Relaxed surfaces of Sn3PtLi3Ag5 (P3m1)

Miller indices refer to the conventional cell with roughly a = 4.6 Å, c = 11.3 Å. A slab's termination, or an adsorbate's site, needn't be the most stable one. Unless it was free, the lattice is the bulk crystal's, which may come from another functional.

A (0001) slab (5 Ag, 3 Li, 1 Pt and 3 Sn atoms), relaxed in RPBE with the first 6 atoms held:
12
Lattice="4.7444 0 0 -2.3722 4.1088 0 0 0 24.8211" pbc="T T F"
Li 2.372 1.37 6.125
Pt 0 0 7.213
Sn 0 2.739 7.4
Ag 2.372 1.37 8.784
Li 0 0 9.756
Ag 0 2.739 10.639
Sn 2.372 1.37 11.705
Ag 0 0 12.722
Li 0 2.739 13.492
Ag 2.372 1.37 14.67
Sn 0 0 15.636
Ag 0 2.739 16.221

A (0001) slab (5 Ag, 3 Li, 1 Pt and 3 Sn atoms), relaxed in RPBE with the first 6 atoms held:
12
Lattice="4.7444 0 0 -2.3722 4.1088 0 0 0 24.8211" pbc="T T F"
Ag 0 2.739 6.095
Sn 0 0 6.684
Ag 2.372 1.37 7.659
Li 0 2.739 8.829
Ag 0 0 9.595
Sn 2.372 1.37 10.636
Ag 0 2.739 11.833
Li 0 0 12.466
Ag 2.372 1.37 13.525
Sn 0 2.739 14.931
Pt 0 0 15.062
Li 2.372 1.37 16.183

A (0001) slab with H added as an adsorbate (15 Ag, 1 H, 9 Li, 3 Pt and 9 Sn atoms), relaxed in RPBE with the first 18 atoms held:
37
Lattice="0 8.2176 0 -7.1167 4.1088 0 0 0 24.8211" pbc="T T F"
Li -2.372 1.37 6.125
Li -4.744 5.478 6.125
Li 0 5.478 6.125
Pt 0 0 7.213
Pt -2.372 4.109 7.213
Pt -4.744 8.218 7.213
Sn -4.744 2.739 7.4
Sn 0 2.739 7.4
Sn -2.372 6.848 7.4
Ag -2.372 1.37 8.784
Ag -4.744 5.478 8.784
Ag 0 5.478 8.784
Li 0 0 9.756
Li -2.372 4.109 9.756
Li -4.744 8.218 9.756
Ag -4.744 2.739 10.639
Ag 0 2.739 10.639
Ag -2.372 6.848 10.639
Sn -4.731 5.567 11.741
Sn -7.033 9.555 11.742
Sn -2.48 9.525 11.79
Ag -7.103 4.133 12.552
Ag -2.344 4.109 12.55
Ag -4.769 8.204 13.115
Li -4.749 2.858 13.45
Li -2.272 6.784 13.45
Li -0.089 2.688 13.622
Ag -4.811 5.597 14.717
Ag -7.046 9.471 14.719
Ag -2.483 9.524 14.736
Sn -2.444 4.115 15.44
Sn -0.031 8.153 15.441
Ag -2.456 6.86 16.164
Ag -4.775 10.879 16.164
Sn -5.011 8.064 16.312
Ag -0.387 2.515 16.512
H -6.249 7.355 17.676

A (0001) slab (15 Ag, 9 Li, 3 Pt and 9 Sn atoms), relaxed in RPBE with the first 18 atoms held:
36
Lattice="0 8.2176 0 -7.1167 4.1088 0 0 0 24.8211" pbc="T T F"
Ag -4.744 2.739 6.095
Ag 0 2.739 6.095
Ag -2.372 6.848 6.095
Sn 0 0 6.684
Sn -2.372 4.109 6.684
Sn -4.744 8.218 6.684
Ag -2.372 1.37 7.659
Ag -4.744 5.478 7.659
Ag 0 5.478 7.659
Li -4.744 2.739 8.829
Li 0 2.739 8.829
Li -2.372 6.848 8.829
Ag 0 0 9.595
Ag -2.372 4.109 9.595
Ag -4.744 8.218 9.595
Sn -2.372 1.37 10.636
Sn -4.744 5.478 10.636
Sn 0 5.478 10.636
Ag -0.004 2.737 11.833
Ag -2.379 6.846 11.857
Ag -4.75 10.952 11.857
Li -2.375 4.099 12.454
Li -4.76 8.209 12.463
Li -0.01 8.22 12.454
Ag -4.754 5.459 13.529
Ag -0.022 5.48 13.529
Ag -2.404 9.569 13.529
Sn -0.026 2.724 14.897
Sn -2.399 6.832 14.952
Sn -4.772 10.941 14.952
Pt -2.4 4.094 15.05
Pt -4.77 8.203 15.06
Pt -0.027 8.201 15.05
Li -0.03 5.44 16.194
Li -4.793 5.472 16.194
Li -2.388 9.578 16.194
